Relaxed crystal structures

AgBi(SeO4)2 (I-4), relaxed in HSE06:
{"group": "I-4", "cell": {"a": 5.133, "c": 11.82}, "sites": [["Ag", "2a", 0, 0, 0], ["Bi", "2c", 0, 0.5, 0.25], ["Se", "2b", 0, 0, 0.5], ["Se", "2d", 0, 0.5, 0.75], ["O", "8g", 0.1234, 0.2354, 0.4219], ["O", "8g", 0.1369, 0.7361, 0.8228]]}

AgBiW2O8 (I-4), relaxed in HSE06:
{"group": "I-4", "cell": {"a": 5.331, "c": 11.555}, "sites": [["Ag", "2a", 0, 0, 0], ["Bi", "2c", 0, 0.5, 0.25], ["W", "2b", 0, 0, 0.5], ["W", "2d", 0, 0.5, 0.75], ["O", "8g", 0.1394, 0.2368, 0.4121], ["O", "8g", 0.1582, 0.7358, 0.8312]]}

LiBiW2O8 (I-4), relaxed in HSE06:
{"group": "I-4", "cell": {"a": 5.241, "c": 11.278}, "sites": [["Li", "2a", 0, 0, 0], ["Bi", "2c", 0, 0.5, 0.25], ["W", "2b", 0, 0, 0.5], ["W", "2d", 0, 0.5, 0.75], ["O", "8g", 0.1528, 0.2383, 0.4126], ["O", "8g", 0.1538, 0.7419, 0.8352]]}

LuBiGeWO8 (I-4), relaxed in HSE06:
{"group": "I-4", "cell": {"a": 5.146, "c": 11.06}, "sites": [["Lu", "2a", 0, 0, 0], ["Bi", "2c", 0, 0.5, 0.25], ["Ge", "2b", 0, 0, 0.5], ["W", "2d", 0, 0.5, 0.75], ["O", "8g", 0.1753, 0.2366, 0.416], ["O", "8g", 0.146, 0.7577, 0.8344]]}

LuBiGeWO8 (I-4), relaxed in r2SCAN:
{"group": "I-4", "cell": {"a": 5.148, "c": 11.036}, "sites": [["Lu", "2a", 0, 0, 0], ["Bi", "2c", 0, 0.5, 0.25], ["Ge", "2b", 0, 0, 0.5], ["W", "2d", 0, 0.5, 0.75], ["O", "8g", 0.1776, 0.2359, 0.416], ["O", "8g", 0.1466, 0.7594, 0.8349]]}

CaBiWO4(AsO4) (I-4), relaxed in HSE06:
{"group": "I-4", "cell": {"a": 5.194, "c": 11.319}, "sites": [["Ca", "2a", 0, 0, 0], ["Bi", "2c", 0, 0.5, 0.25], ["As", "2b", 0, 0, 0.5], ["W", "2d", 0, 0.5, 0.75], ["O", "8g", 0.1528, 0.2258, 0.4167], ["O", "8g", 0.1427, 0.757, 0.8312]]}

BiThGeTaO8 (I-4), relaxed in r2SCAN:
{"group": "I-4", "cell": {"a": 5.25, "c": 11.365}, "sites": [["Th", "2a", 0, 0, 0], ["Bi", "2c", 0, 0.5, 0.25], ["Ta", "2b", 0, 0, 0.5], ["Ge", "2d", 0, 0.5, 0.75], ["O", "8g", 0.1589, 0.2642, 0.4178], ["O", "8g", 0.1624, 0.7304, 0.8375]]}

BiThGeTaO8 (I-4), relaxed in HSE06:
{"group": "I-4", "cell": {"a": 5.241, "c": 11.345}, "sites": [["Th", "2a", 0, 0, 0], ["Bi", "2c", 0, 0.5, 0.25], ["Ta", "2b", 0, 0, 0.5], ["Ge", "2d", 0, 0.5, 0.75], ["O", "8g", 0.1591, 0.2642, 0.418], ["O", "8g", 0.1613, 0.7317, 0.8372]]}

BiCdWO4(AsO4) (I-4), relaxed in HSE06:
{"group": "I-4", "cell": {"a": 5.172, "c": 11.242}, "sites": [["Cd", "2a", 0, 0, 0], ["Bi", "2c", 0, 0.5, 0.25], ["As", "2b", 0, 0, 0.5], ["W", "2d", 0, 0.5, 0.75], ["O", "8g", 0.1573, 0.2244, 0.416], ["O", "8g", 0.1429, 0.7587, 0.832]]}

BiThTiTaO8 (I-4), relaxed in r2SCAN:
{"group": "I-4", "cell": {"a": 5.292, "c": 11.321}, "sites": [["Th", "2a", 0, 0, 0], ["Bi", "2c", 0, 0.5, 0.25], ["Ta", "2b", 0, 0, 0.5], ["Ti", "2d", 0, 0.5, 0.75], ["O", "8g", 0.1647, 0.255, 0.4156], ["O", "8g", 0.1659, 0.7408, 0.8394]]}

BiThTiTaO8 (I-4), relaxed in HSE06:
{"group": "I-4", "cell": {"a": 5.281, "c": 11.311}, "sites": [["Th", "2a", 0, 0, 0], ["Bi", "2c", 0, 0.5, 0.25], ["Ta", "2b", 0, 0, 0.5], ["Ti", "2d", 0, 0.5, 0.75], ["O", "8g", 0.1639, 0.256, 0.4161], ["O", "8g", 0.1644, 0.7411, 0.839]]}

NaBiW2O8 (P-1), relaxed in HSE06:
{"group": "P-1", "cell": {"a": 5.343, "b": 6.886, "c": 10.195, "alpha": 95.39, "beta": 75.4, "gamma": 67.27}, "sites": [["Bi", "2i", 0.9313, 0.9296, 0.2007], ["Na", "2i", 0.4392, 0.4428, 0.6806], ["W", "2i", 0.3112, 0.3153, 0.0629], ["W", "2i", 0.8118, 0.808, 0.5604], ["O", "2i", 0.2878, 0.5696, 0.1389], ["O", "2i", 0.2392, 0.3084, 0.9011], ["O", "2i", 0.6675, 0.119, 0.0318], ["O", "2i", 0.0587, 0.2552, 0.1779], ["O", "2i", 0.8123, 0.0492, 0.6421], ["O", "2i", 0.7467, 0.8267, 0.3956], ["O", "2i", 0.1521, 0.6056, 0.5325], ["O", "2i", 0.5272, 0.7725, 0.6764]]}

NaBiW2O8 (P2/c), relaxed in HSE06:
{"group": "P2/c", "cell": {"a": 10.458, "b": 5.885, "c": 5.143, "beta": 92.7}, "sites": [["Bi", "2e", 0, 0.7379, 0.25], ["Na", "2f", 0.5, 0.6761, 0.25], ["W", "4g", 0.2532, 0.176, 0.2216], ["O", "4g", 0.3351, 0.1016, 0.9203], ["O", "4g", 0.1337, 0.0742, 0.4878], ["O", "4g", 0.3643, 0.3544, 0.3722], ["O", "4g", 0.1324, 0.3799, 0.1077]]}
